Relaxed point defects in PrGaO3 (Pnma)

Each is one defect in a periodic cell, named by the atoms that it adds and removes. Nearby atoms may have rearranged, and its site needn't be the most stable one. Unless it was free, the lattice is the bulk crystal's, which may come from another functional.

Pr in place of one O atom (Ga16O47Pr17, charge -3), loosely relaxed in r2SCAN:
80
Lattice="0 0 10.9549 -5.5052 -7.7566 5.4774 5.5052 -7.7566 5.4774" pbc="T T T"
Ga -2.759 -3.887 2.747
Pr -0.083 -1.994 2.806
O 1.26 -3.661 3.983
O -1.473 -3.617 4.17
O -0.121 -5.816 5.034
Ga -0.07 -7.714 5.497
Pr -2.672 -5.856 5.455
Pr 2.801 -5.771 5.464
Ga -0.084 -3.914 5.476
O -0.14 -1.973 5.786
O -4.066 -7.389 6.832
O 1.377 -7.45 6.78
O 4.15 -7.317 6.808
O 1.353 -4.17 6.764
O -1.379 -4.213 6.922
O -1.34 -7.294 6.951
O -2.73 -9.734 7.792
O 2.88 -9.608 7.88
Pr 0.02 -9.737 8.238
Ga -2.727 -7.838 8.183
Ga 2.751 -7.676 8.185
Pr -0.062 -5.742 8.236
Ga 2.683 -3.896 8.182
Pr -0.017 -1.906 8.191
O 2.606 -5.802 8.562
O -2.742 -6.003 8.787
O -1.309 -11.384 9.503
O 1.344 -8.046 9.516
O 4.134 -7.94 9.537
O 1.238 -3.608 9.498
O 1.406 -11.224 9.605
O -4.116 -8.328 9.58
O -1.266 -3.262 9.625
O -1.336 -8.31 9.672
O 0.002 -13.565 10.441
O -0.157 -5.854 10.586
Pr 2.749 -9.629 10.75
Ga 0.057 -11.656 10.929
Pr -2.782 -10.061 10.915
Ga 5.449 -7.813 10.946
Pr 2.759 -5.733 10.914
Ga 0.055 -15.433 10.957
Ga 0.082 -7.847 10.987
Pr -2.735 -6.92 11.003
Ga -0.047 -3.837 10.967
O 0.221 -9.744 11.47
O 0.044 -1.848 11.457
O 1.473 -12.139 12.078
O 1.457 -7.301 12.199
O 4.105 -7.24 12.207
O 1.425 -4.173 12.206
O -1.324 -11.924 12.348
O -1.245 -4.119 12.493
O -4.319 -7.697 12.556
O -1.152 -7.646 12.584
O 2.975 -9.5 13.025
O -2.775 -9.742 13.299
Ga 2.526 -11.333 13.475
Ga 2.77 -7.681 13.578
Pr 0.078 -5.822 13.608
Ga 2.757 -3.893 13.625
Pr 0.184 -13.551 13.714
Pr -0.062 -9.71 13.846
Ga -2.775 -7.842 13.796
O -2.833 -5.865 13.994
O 2.699 -5.784 14.056
O 1.247 -7.946 14.911
O 4.235 -7.935 14.893
O -1.7 -11.386 15.15
O -4.123 -8.141 15.138
O -1.517 -8.067 15.199
O 0.383 -13.743 16.085
Pr 2.397 -11.952 16.072
Ga -0.157 -11.368 16.313
Pr -2.9 -9.74 16.409
Pr 2.868 -9.151 16.428
O -0.43 -9.541 16.937
O -1.395 -12.007 17.737
O 1.199 -11.673 18.092
Pr 0.006 -13.537 19.034

Pr in place of one O atom (Ga16O47Pr17, charge +2, atomic moments summing to 0.7 μB), loosely relaxed in r2SCAN:
80
Lattice="0 0 10.9549 -5.5052 -7.7566 5.4774 5.5052 -7.7566 5.4774" pbc="T T T"
Pr -0.229 -1.995 2.784
O 1.225 -3.568 3.909
O -1.56 -3.593 4.293
O -0.018 -5.817 5.035
Pr -2.577 -5.817 5.402
Pr 2.921 -5.817 5.435
Ga -5.483 -7.771 5.509
Ga -0.014 -7.742 5.48
Ga -0.015 -3.892 5.48
O 0.046 -1.969 5.889
O 1.59 -7.456 6.639
O 1.588 -4.177 6.641
O -3.988 -7.341 6.805
O 4.232 -7.568 6.948
O -1.191 -7.363 7.027
O -1.195 -4.271 7.026
O -2.57 -9.903 7.604
O 2.776 -9.692 7.91
Pr 0.399 -5.818 8.065
Ga -2.824 -8.25 8.197
Ga 2.748 -7.771 8.203
Ga 2.742 -11.605 8.267
Pr -0.116 -9.762 8.255
Pr -0.116 -1.872 8.255
Pr -2.636 -5.82 8.432
O 2.81 -5.818 8.581
O 1.193 -8.008 9.379
O 1.197 -3.626 9.381
O 1.243 -11.374 9.5
O -4.273 -8.205 9.452
O -1.509 -11.345 9.693
O 3.999 -8.005 9.71
O -1.549 -8.249 9.757
O -1.544 -3.377 9.753
O -0.36 -5.816 10.427
O -0.125 -13.574 10.618
Pr 2.566 -9.612 10.786
Ga -5.469 -7.766 10.943
Ga -0.044 -7.735 10.913
Ga -0.043 -3.898 10.913
Ga 0.022 -11.621 10.987
Pr -2.935 -9.79 10.979
Pr 3.016 -5.818 11.002
O 0.168 -9.694 11.391
Pr -2.635 -5.818 11.447
O 0.171 -1.94 11.392
O 1.522 -7.347 12.09
O 1.52 -4.288 12.094
O 1.515 -12.051 12.288
O -4.006 -7.558 12.253
O -1.276 -11.826 12.422
O 4.321 -7.348 12.431
O -1.195 -7.497 12.538
O -1.197 -4.136 12.535
O 2.931 -9.489 13.082
O -2.725 -9.699 13.387
Pr -0.176 -13.574 13.568
Ga 2.758 -7.692 13.65
Pr 0.236 -5.817 13.636
Ga 2.758 -3.944 13.649
Ga -2.756 -11.62 13.679
Ga 2.686 -11.145 13.676
Pr -0.226 -9.641 13.74
Ga -2.762 -7.787 13.744
O -2.836 -5.818 13.978
O 2.706 -5.818 14.074
O 1.238 -11.189 14.934
O 1.224 -8.067 14.862
O -4.263 -8.018 14.973
O -1.502 -11.387 15.183
O 3.994 -8.046 15.173
O -1.561 -8.041 15.25
O 0.144 -13.575 15.963
Pr -2.937 -9.78 16.262
Ga 0.037 -11.627 16.421
Pr 2.57 -9.6 16.457
O 0.047 -9.666 16.844
O 1.495 -11.836 17.735
O -1.187 -12.045 17.906
Pr 0.111 -13.574 19.204

Pr in place of one O atom (Ga16O47Pr17, charge +4, atomic moments summing to 0.8 μB), loosely relaxed in r2SCAN:
80
Lattice="0 0 10.9549 -5.5052 -7.7566 5.4774 5.5052 -7.7566 5.4774" pbc="T T T"
Pr -0.246 -2.035 2.771
O 1.216 -3.614 3.902
O -1.565 -3.584 4.329
O -0.099 -5.818 5.146
Pr -2.619 -5.817 5.445
Pr 2.971 -5.817 5.431
Ga -0.03 -7.755 5.492
Ga -0.03 -3.88 5.493
O 0.06 -1.975 5.886
O 1.589 -7.464 6.623
O 1.588 -4.17 6.626
O 4.251 -7.563 6.92
O -3.95 -7.317 6.914
O -1.278 -7.363 7.145
O -1.279 -4.274 7.14
O -2.529 -9.952 7.551
O 2.771 -9.684 7.931
Pr 0.494 -5.818 8.032
Ga -2.877 -8.322 8.121
Pr -0.093 -9.769 8.232
Ga 2.782 -7.772 8.177
Pr -0.092 -1.868 8.233
Ga 2.735 -11.6 8.308
O 2.861 -5.818 8.524
Pr -2.416 -5.817 8.637
O -4.252 -8.287 9.425
O 1.181 -7.954 9.362
O 1.186 -3.683 9.366
O 1.264 -11.34 9.555
O -1.493 -11.357 9.658
O -1.675 -8.103 9.681
O 4.041 -7.952 9.681
O -1.668 -3.525 9.674
O -0.461 -5.817 10.349
O -0.034 -13.575 10.67
Pr 2.567 -9.537 10.743
Ga -5.437 -7.761 10.93
Ga -0.074 -7.701 10.899
Ga -0.073 -3.933 10.899
Ga 0.007 -11.592 10.973
Pr -2.924 -9.786 10.972
Pr 2.987 -5.816 10.993
Ga 0.008 -0.042 10.972
O 0.103 -9.651 11.34
O 0.106 -1.983 11.34
Pr -2.685 -5.818 11.57
O 1.488 -7.328 12.077
O 1.487 -4.306 12.081
O -4.042 -7.6 12.314
O 1.554 -12.073 12.394
O -1.256 -11.831 12.395
O 4.312 -7.303 12.365
O -1.211 -7.486 12.549
O -1.213 -4.148 12.545
O 2.975 -9.437 13.026
O -2.732 -9.708 13.409
Pr -0.135 -13.575 13.58
Ga 2.63 -11.068 13.597
Ga 2.754 -7.672 13.63
Ga 2.753 -3.962 13.631
Ga -2.722 -11.62 13.655
Pr -0.245 -9.602 13.727
Pr 0.222 -5.817 13.689
Ga -2.77 -7.792 13.786
O -2.872 -5.818 14.029
O 2.723 -5.817 14.07
O 1.258 -11.106 14.906
O 1.215 -8.021 14.854
O -4.242 -8.053 15.03
O 4.011 -8.034 15.136
O -1.459 -11.44 15.155
O -1.566 -8.051 15.287
O 0.435 -13.575 15.907
Pr -2.936 -9.856 16.221
Ga 0.07 -11.632 16.407
Pr 2.583 -9.605 16.448
O 0.061 -9.66 16.839
O -1.194 -12.086 17.84
O 1.461 -11.795 17.795
Pr 0.067 -13.573 19.217

Pr in place of one O atom (Ga16O47Pr17, charge -2, atomic moments summing to 0.6 μB), loosely relaxed in r2SCAN:
80
Lattice="0 0 10.9549 -5.5052 -7.7566 5.4774 5.5052 -7.7566 5.4774" pbc="T T T"
Pr -0.177 -1.967 2.813
O 1.211 -3.639 3.923
O -1.532 -3.588 4.222
O -0.151 -5.81 4.993
Ga -5.446 -7.71 5.494
Ga -0.062 -7.683 5.482
Pr -2.641 -5.845 5.488
Pr 2.9 -5.787 5.468
Ga -0.08 -3.917 5.474
O -0.062 -1.982 5.805
O 1.435 -7.34 6.721
O 1.439 -4.203 6.686
O -4.023 -7.396 6.803
O 4.201 -7.382 6.878
O -1.293 -7.33 6.971
O -1.31 -4.21 6.976
O -2.65 -9.743 7.778
O 2.818 -9.61 7.866
Ga 2.737 -11.651 8.24
Pr -0.04 -9.78 8.221
Ga -2.72 -7.85 8.177
Ga 2.728 -7.675 8.19
Pr 0.011 -5.767 8.239
Ga 2.678 -3.895 8.183
Pr -0.058 -1.871 8.2
O 2.64 -5.798 8.585
O -2.779 -6.018 8.771
O 1.255 -8.041 9.437
O 1.187 -3.609 9.426
O -4.156 -8.325 9.54
O -1.393 -11.433 9.575
O 1.328 -11.247 9.571
O 4.043 -7.98 9.612
O -1.377 -8.337 9.687
O -1.294 -3.154 9.717
O -0.012 -13.571 10.522
O -0.256 -5.84 10.582
Pr 2.647 -9.631 10.751
Ga 0.046 -11.643 10.946
Pr -2.863 -10.037 10.885
Pr 2.897 -5.75 10.923
Ga 0.071 -7.816 10.956
Ga 5.43 -7.829 10.952
Pr -2.746 -6.943 10.991
Ga -0.032 -3.825 10.962
O 0.188 -9.724 11.456
O 0.136 -1.861 11.484
O 1.518 -12.062 12.064
O 1.499 -7.309 12.118
O 1.475 -4.2 12.137
O 4.159 -7.247 12.285
O -1.272 -11.927 12.405
O -4.295 -7.671 12.548
O -1.228 -4.082 12.52
O -1.144 -7.631 12.598
O 2.993 -9.496 13.024
O -2.735 -9.737 13.275
Ga 2.555 -11.306 13.492
Ga 2.753 -7.68 13.572
Pr 0.115 -5.804 13.573
Ga 2.735 -3.897 13.617
Pr 0.235 -13.568 13.672
Pr -0.176 -9.708 13.809
Ga -2.777 -7.824 13.811
O -2.822 -5.867 14.047
O 2.654 -5.787 14.054
O 1.214 -7.986 14.84
O 4.182 -7.909 14.965
O -4.156 -8.142 15.112
O -1.716 -11.347 15.177
O -1.539 -8.112 15.231
O 0.284 -13.756 16.032
Pr 2.425 -12.012 16.059
Ga -0.132 -11.395 16.303
Pr -2.932 -9.735 16.418
Pr 2.744 -9.136 16.422
O -0.142 -9.524 16.896
O -1.341 -11.967 17.783
O 1.235 -11.758 18.073
Pr 0.047 -13.543 19.096

Ga in place of one O atom (Ga17O47Pr16, charge +1), loosely relaxed in r2SCAN:
80
Lattice="0 0 10.9549 -5.5052 -7.7566 5.4774 5.5052 -7.7566 5.4774" pbc="T T T"
Ga 2.744 -3.876 2.75
Ga -2.766 -3.928 2.775
Pr -0.171 -2.006 2.815
O 1.19 -3.632 3.954
O -1.565 -3.627 4.294
O -0.018 -5.886 5.052
Pr -2.479 -5.978 5.474
Pr 2.897 -5.768 5.471
Ga -0.007 -3.913 5.474
O 0.075 -1.969 5.862
O -4.008 -7.419 6.742
O 1.546 -7.393 6.691
O 1.574 -4.188 6.692
O 4.195 -7.522 6.912
O -1.143 -4.288 7.002
O -1.242 -7.41 7.11
O -2.741 -9.683 7.858
O 2.846 -9.686 7.956
Ga 2.723 -7.702 8.217
Pr 0.209 -5.812 8.232
Pr -0.126 -1.916 8.233
Pr -0.313 -9.653 8.28
Ga -2.821 -7.724 8.309
O 2.73 -5.792 8.629
O -3.079 -5.837 8.915
O 1.07 -11.292 9.267
O 1.136 -7.992 9.365
O 1.12 -3.6 9.425
O -4.35 -8.158 9.457
O 3.98 -7.99 9.683
O -1.617 -11.329 9.798
O -1.603 -8.063 9.846
O -1.721 -3.514 9.94
O -0.187 -13.599 10.536
Pr 2.486 -9.629 10.589
O -0.133 -5.815 10.601
Ga -0.021 -11.64 10.894
Pr -3.005 -9.719 10.931
Ga 0.01 -7.764 10.983
Ga 5.481 -7.758 10.975
Pr 2.988 -5.763 11.029
Ga -0.068 -3.88 10.995
Pr -2.504 -5.965 11.223
O 0.108 -9.695 11.357
O 0.026 -1.935 11.39
O 1.681 -11.988 11.653
O 1.552 -7.381 12.12
O -3.973 -7.549 12.224
O 1.552 -4.149 12.16
O 4.332 -7.296 12.466
O -1.101 -11.923 12.552
O -1.151 -7.547 12.595
O -1.165 -4.204 12.59
O 3.103 -9.516 12.857
Ga 2.729 -11.316 12.987
O -2.711 -9.725 13.315
Ga 2.788 -7.757 13.613
Pr 0.245 -5.83 13.649
Pr 0.013 -13.75 13.656
Ga -2.74 -11.636 13.716
Pr -0.263 -9.682 13.735
Ga -2.756 -7.817 13.762
O -2.791 -5.892 14.101
O 2.671 -5.819 14.079
Ga 1.891 -11.742 14.939
O 1.275 -8.187 14.869
O -4.261 -8.095 14.972
O 3.998 -8.115 15.132
O -1.554 -11.278 15.265
O -1.537 -8.146 15.3
O -0.12 -13.591 16.019
Pr -2.995 -9.744 16.447
Ga 0.034 -7.798 16.449
Ga 5.499 -7.747 16.405
Ga 0.06 -11.604 16.508
Pr 2.714 -9.486 16.599
O 0.156 -9.661 16.939
O 1.578 -12.074 17.752
O -1.196 -11.888 17.989
Pr 0.192 -13.55 19.145

Ga in place of one O atom (Ga17O47Pr16, charge +3), loosely relaxed in r2SCAN:
80
Lattice="0 0 10.9549 -5.5052 -7.7566 5.4774 5.5052 -7.7566 5.4774" pbc="T T T"
Pr -0.202 -2.023 2.736
O 1.177 -3.613 3.892
O -1.579 -3.642 4.335
O -0.094 -5.818 5.158
Pr -2.642 -5.818 5.435
Pr 3.07 -5.819 5.446
Ga 0.006 -7.729 5.463
Ga 0.006 -3.907 5.463
Ga -0.008 -0.052 5.484
O 0.014 -2.035 5.938
O 1.667 -7.466 6.597
O 1.665 -4.169 6.599
O -3.933 -7.428 6.751
O 4.36 -7.506 7.003
O -1.251 -7.234 7.272
O -1.254 -4.403 7.272
O -2.682 -9.819 7.689
O 2.855 -9.706 7.87
Pr 0.69 -5.819 7.991
Ga -2.882 -8.066 8.226
Ga 2.856 -7.795 8.203
Ga 2.73 -11.617 8.251
Pr -0.187 -9.737 8.295
Pr -0.186 -1.9 8.295
Ga -1.962 -5.819 8.568
O 2.959 -5.819 8.576
O 1.207 -7.975 9.346
O 1.209 -3.662 9.349
O -4.333 -8.197 9.443
O 1.221 -11.321 9.467
O -1.543 -11.384 9.724
O -1.629 -8.247 9.738
O -1.627 -3.389 9.736
O 3.988 -8.068 9.754
O -0.526 -5.819 10.128
O 0.008 -13.575 10.599
Pr 2.54 -9.628 10.826
Ga -0.084 -7.719 10.869
Ga -0.084 -3.917 10.869
Ga 0.028 -11.6 10.972
Pr -2.968 -9.789 10.965
Pr 3.032 -5.818 10.994
O 0.098 -9.658 11.323
Pr -2.77 -5.818 11.288
O 0.098 -1.977 11.324
O 1.467 -7.332 12.063
O 1.465 -4.306 12.066
O 1.571 -11.965 12.23
O -4.03 -7.57 12.226
O -1.147 -11.887 12.478
O -1.237 -7.408 12.468
O 4.28 -7.406 12.454
O -1.238 -4.229 12.467
O 2.824 -9.574 13.166
O -2.651 -9.687 13.349
Pr 0.123 -13.574 13.648
Ga 2.725 -7.713 13.646
Ga 2.724 -3.925 13.645
Ga -2.65 -11.599 13.68
Ga 2.625 -11.328 13.703
Pr -0.202 -9.616 13.69
Ga -2.775 -7.776 13.728
Pr 0.195 -5.818 13.669
O -2.906 -5.818 13.991
O 2.688 -5.819 14.06
O 1.175 -8.025 14.845
O 1.174 -11.196 14.921
O -4.285 -8.072 14.942
O -1.514 -11.325 15.228
O 3.96 -8.01 15.205
O -1.58 -7.993 15.291
O 0.094 -13.575 16.034
Pr -2.964 -9.765 16.303
Ga -0.008 -11.584 16.439
Pr 2.537 -9.605 16.442
Ga -5.478 -7.794 16.45
O 0.013 -9.602 16.894
O 1.473 -11.823 17.706
O -1.228 -11.987 17.928
Pr 0.099 -13.574 19.176

Ga in place of one O atom (Ga17O47Pr16, charge +5), loosely relaxed in r2SCAN:
80
Lattice="0 0 10.9549 -5.5052 -7.7566 5.4774 5.5052 -7.7566 5.4774" pbc="T T T"
Pr -0.202 -2.035 2.783
O 1.127 -3.747 3.978
O -1.65 -3.654 4.291
Pr -3.217 -5.819 4.818
O -0.675 -5.818 5.44
Ga -0.026 -0.04 5.438
Ga -0.077 -7.692 5.519
Pr 2.973 -5.819 5.466
Ga -0.077 -3.944 5.52
O -0.047 -2.049 5.887
O 1.613 -7.399 6.656
O 1.612 -4.237 6.658
O -3.477 -7.07 6.937
O 4.407 -7.472 6.986
Ga -1.912 -5.819 7.035
O -1.009 -7.405 7.471
O -1.01 -4.232 7.469
O -2.694 -9.774 7.776
O 2.785 -9.659 7.832
Ga 2.845 -7.769 8.194
Pr -0.127 -9.714 8.266
Pr -0.126 -1.923 8.268
Ga -2.739 -8.046 8.377
Pr 0.606 -5.819 8.376
O 2.944 -5.819 8.618
O -4.342 -8.076 9.379
O 1.238 -8.021 9.446
O 1.241 -3.618 9.448
O 1.207 -11.456 9.462
O -1.596 -11.277 9.707
O 3.998 -8.102 9.707
O -1.675 -8.079 9.935
O -1.671 -3.554 9.931
O -0.096 -13.575 10.511
O -0.153 -5.819 10.619
Ga -0.143 -11.564 10.866
Pr 2.614 -9.656 10.879
Pr -3.069 -9.788 10.962
Ga -0.012 -7.78 10.978
Pr 2.938 -5.819 11.04
Ga -0.012 -3.857 10.978
Pr -2.565 -5.82 11.184
O 0.203 -9.751 11.373
O 0.204 -1.885 11.372
O -4.025 -7.631 12.131
O 1.512 -7.404 12.178
O 1.51 -4.233 12.181
O 2.028 -12.32 12.412
O 4.25 -7.484 12.414
O -1.1 -11.922 12.461
O -1.176 -7.521 12.539
O -1.178 -4.115 12.536
O -2.721 -9.735 13.31
O 2.81 -9.619 13.254
Ga -2.768 -7.846 13.602
O -2.894 -5.818 13.584
Pr 0.197 -5.819 13.631
Pr 0.112 -13.575 13.682
Ga -2.66 -11.625 13.671
Pr -0.202 -9.599 13.739
Ga 2.718 -7.729 13.675
Ga 2.718 -3.907 13.675
Ga 2.767 -11.347 13.853
O 2.784 -5.818 14.051
O 1.165 -11.319 14.857
O -4.3 -7.935 14.937
O 1.125 -7.89 14.931
O -1.504 -11.291 15.18
O 3.907 -8.116 15.186
O -1.651 -7.984 15.248
O -0.008 -13.575 16.092
Ga 5.361 -7.829 16.343
Ga -0.026 -11.597 16.392
Pr -2.89 -9.738 16.357
Pr 2.437 -9.605 16.439
O -0.046 -9.588 16.841
O 1.477 -11.762 17.612
O -1.258 -11.909 17.887
Pr 0.017 -13.574 18.913
Ga 2.738 -11.547 19.079

Ga in place of one O atom (Ga17O47Pr16, charge -1), loosely relaxed in r2SCAN:
80
Lattice="0 0 10.9549 -5.5052 -7.7566 5.4774 5.5052 -7.7566 5.4774" pbc="T T T"
Pr -0.271 -2.026 2.774
O 1.178 -3.593 3.929
O -1.608 -3.605 4.279
O -0.039 -5.821 4.977
Ga -0.008 -7.716 5.481
Pr -2.54 -5.821 5.474
Pr 2.961 -5.818 5.499
Ga -0.009 -3.925 5.482
O -0.004 -1.992 5.933
O -3.974 -7.499 6.524
O 1.618 -7.441 6.654
O 1.612 -4.198 6.657
O 4.322 -7.483 7.011
O -1.136 -7.352 6.985
O -1.142 -4.301 6.983
O -2.668 -9.721 7.775
O 2.806 -9.697 7.828
Ga 2.788 -7.76 8.22
Pr 0.397 -5.822 8.217
Pr -0.24 -9.64 8.286
Ga -2.961 -7.928 8.264
Pr -0.236 -1.997 8.283
Ga -2.335 -5.81 8.52
O 2.838 -5.819 8.627
O 1.134 -11.309 9.333
O 1.203 -8.035 9.397
O 1.204 -3.603 9.4
O -4.426 -8.301 9.452
O -1.587 -11.326 9.759
O 3.924 -8.093 9.773
O -1.532 -8.287 9.886
O -1.528 -3.338 9.883
O -0.13 -13.576 10.516
O 0.057 -5.819 10.68
Ga -0.015 -11.613 10.917
Pr -3.021 -9.76 10.945
Pr 2.545 -9.722 10.892
Ga -0.015 -0.026 10.917
Ga 0.002 -7.787 10.963
Ga 5.484 -7.781 10.957
Pr 2.951 -5.818 11
Ga 0 -3.85 10.962
Pr -2.433 -5.822 11.172
O 0.15 -9.691 11.401
O 0.151 -1.946 11.405
O 1.527 -11.898 12.007
O -3.936 -7.47 12.101
O 1.587 -7.463 12.158
O 1.585 -4.174 12.16
O -1.188 -11.911 12.484
O 4.316 -7.425 12.489
O -1.174 -7.443 12.562
O -1.177 -4.196 12.557
O 2.841 -9.67 13.246
O -2.703 -9.697 13.301
Pr 0.14 -13.573 13.595
Pr 0.272 -5.818 13.61
Ga -2.72 -11.634 13.697
Pr -0.276 -9.612 13.726
Ga -2.803 -7.764 13.69
Ga 2.76 -7.757 13.688
Ga 2.538 -11.454 13.751
O -2.9 -5.82 14.062
O 2.708 -5.819 14.088
O -4.374 -8.086 14.808
O 1.077 -11.082 14.935
O 1.176 -8.047 14.88
O -1.579 -11.3 15.246
O 3.915 -8.067 15.24
O -1.612 -8.037 15.236
O -0.069 -13.574 15.964
Ga -0.021 -11.612 16.436
Pr -2.96 -9.676 16.374
Pr 2.485 -9.633 16.428
O -0.001 -9.649 16.893
O 1.568 -11.928 17.581
O -1.192 -11.969 17.964
Pr 0.179 -13.574 19.116
Ga -2.746 -11.638 19.166
Ga 2.704 -11.633 19.166

Ga in place of one O atom (Ga17O47Pr16, charge -3), loosely relaxed in r2SCAN:
80
Lattice="0 0 10.9549 -5.5052 -7.7566 5.4774 5.5052 -7.7566 5.4774" pbc="T T T"
Pr -0.288 -1.984 2.761
O 1.176 -3.575 3.896
O -1.596 -3.57 4.279
O -0.009 -5.819 5.012
Ga 0.036 -3.875 5.441
Pr 2.971 -5.818 5.54
Ga -0.004 -0.005 5.471
Pr -2.441 -5.818 5.693
O 0.041 -1.927 5.894
O -3.932 -7.6 6.44
O 1.647 -7.476 6.616
O 1.643 -4.162 6.62
O -1.034 -7.521 6.947
O -1.038 -4.117 6.945
O 4.345 -7.498 7.024
O -2.659 -9.731 7.766
O 2.781 -9.696 7.828
Pr -0.23 -9.639 8.242
Ga -2.916 -7.901 8.187
Ga 2.76 -7.743 8.201
Pr 0.179 -5.819 8.222
Ga 2.759 -3.895 8.201
Pr -0.228 -1.997 8.238
Ga 2.704 -11.644 8.257
O 2.746 -5.819 8.59
Ga -2.638 -5.82 8.696
O 1.109 -11.296 9.314
O -4.419 -8.308 9.426
O 1.201 -8.034 9.399
O 1.203 -3.602 9.401
O -1.596 -11.323 9.768
O 3.919 -8.057 9.758
O -1.496 -3.347 9.846
O -1.498 -8.286 9.851
O -0.147 -13.576 10.524
O 0.042 -5.818 10.675
Ga -0.013 -11.615 10.911
Pr -3 -9.715 10.927
Pr 2.532 -9.709 10.885
Ga -0.013 -0.023 10.91
Ga -0.001 -7.791 10.96
Pr 2.915 -5.818 10.97
Ga -0.003 -3.846 10.959
Pr -2.404 -5.82 11.282
O 0.138 -9.678 11.394
O 0.138 -1.959 11.394
O 1.569 -11.796 11.925
O -3.941 -7.467 12.133
O 1.587 -7.448 12.153
O 1.585 -4.189 12.156
O -1.164 -11.896 12.497
O 4.31 -7.438 12.506
O -1.143 -7.5 12.598
O -1.146 -4.137 12.594
O 2.847 -9.662 13.243
O -2.724 -9.697 13.304
Pr 0.263 -5.818 13.636
Pr 0.164 -13.573 13.711
Ga 2.594 -11.492 13.669
Pr -0.287 -9.657 13.716
Ga -2.801 -7.751 13.735
Ga 2.765 -7.754 13.688
O -2.938 -5.82 14.136
O 2.684 -5.819 14.12
O -4.399 -8.098 14.788
O 1.174 -8.063 14.848
O 1.091 -11.084 14.908
O -1.582 -11.337 15.23
O -1.597 -8.071 15.237
O 3.906 -8.069 15.25
O -0.194 -13.576 16.053
Ga -0.003 -11.632 16.427
Pr -2.973 -9.689 16.362
Pr 2.506 -9.679 16.407
Ga 0.036 -7.764 16.396
O 0.041 -9.71 16.852
O 1.562 -11.931 17.614
O -1.198 -11.956 17.98
Pr 0.184 -13.575 19.123
Ga -2.74 -11.64 19.165

Ga in place of one O atom (Ga17O47Pr16, charge +2, atomic moments summing to 0.9 μB), loosely relaxed in r2SCAN:
80
Lattice="0 0 10.9549 -5.5052 -7.7566 5.4774 5.5052 -7.7566 5.4774" pbc="T T T"
Pr -0.204 -2.025 2.749
O 1.174 -3.618 3.902
O -1.586 -3.632 4.313
O -0.08 -5.819 5.094
Pr -2.619 -5.82 5.418
Pr 3.069 -5.818 5.43
Ga -5.471 -7.789 5.5
Ga -0.018 -7.72 5.489
Ga -0.017 -3.921 5.49
Ga -0.008 -0.06 5.485
O 0.003 -2.032 5.937
O 1.68 -7.452 6.604
O 1.674 -4.188 6.607
O -3.928 -7.433 6.716
O 4.367 -7.492 7.018
O -1.169 -7.286 7.15
O -1.179 -4.372 7.162
O -2.69 -9.799 7.714
O 2.853 -9.7 7.859
Pr 0.616 -5.824 8.014
Ga 2.729 -11.611 8.239
Ga 2.849 -7.789 8.211
Pr -0.194 -9.731 8.292
Ga -2.862 -8.019 8.268
Pr -0.192 -1.906 8.294
Ga -2.096 -5.809 8.537
O 2.933 -5.819 8.587
O 1.206 -7.974 9.352
O 1.207 -3.664 9.356
O 1.215 -11.325 9.451
O -4.35 -8.25 9.464
O -1.544 -11.398 9.733
O -1.569 -8.351 9.765
O 3.97 -8.063 9.771
O -1.569 -3.285 9.763
O -0.566 -5.818 10.134
O 0.005 -13.575 10.592
Pr 2.545 -9.649 10.848
Ga -0.086 -7.739 10.87
Ga -0.086 -3.897 10.871
Ga 0.034 -11.603 10.976
Pr -2.984 -9.807 10.955
Pr 3.036 -5.818 11.006
Pr -2.764 -5.819 11.305
O 0.137 -9.674 11.359
O 0.138 -1.961 11.359
O 1.474 -7.337 12.063
O 1.472 -4.299 12.067
O 1.575 -11.957 12.192
O -4.029 -7.565 12.22
O -1.143 -11.899 12.491
O -1.233 -7.412 12.467
O 4.284 -7.409 12.458
O -1.233 -4.225 12.466
O 2.82 -9.593 13.187
O -2.658 -9.694 13.335
Pr 0.14 -13.573 13.628
Ga 2.723 -7.72 13.649
Ga 2.722 -3.916 13.649
Ga -2.66 -11.606 13.689
Ga 2.631 -11.367 13.748
Pr -0.211 -9.609 13.703
Ga -2.777 -7.783 13.715
Pr 0.196 -5.819 13.66
O -2.901 -5.818 13.987
O 2.691 -5.819 14.051
O 1.15 -11.133 14.942
O -4.291 -8.067 14.928
O 1.172 -8.02 14.854
O -1.535 -11.33 15.244
O 3.96 -7.996 15.214
O -1.587 -8.007 15.265
O 0.103 -13.574 16.018
Pr -2.958 -9.744 16.328
Ga -0.009 -11.575 16.439
Pr 2.52 -9.587 16.434
O 0.004 -9.609 16.892
O 1.475 -11.829 17.7
O -1.224 -11.982 17.933
Pr 0.106 -13.573 19.176
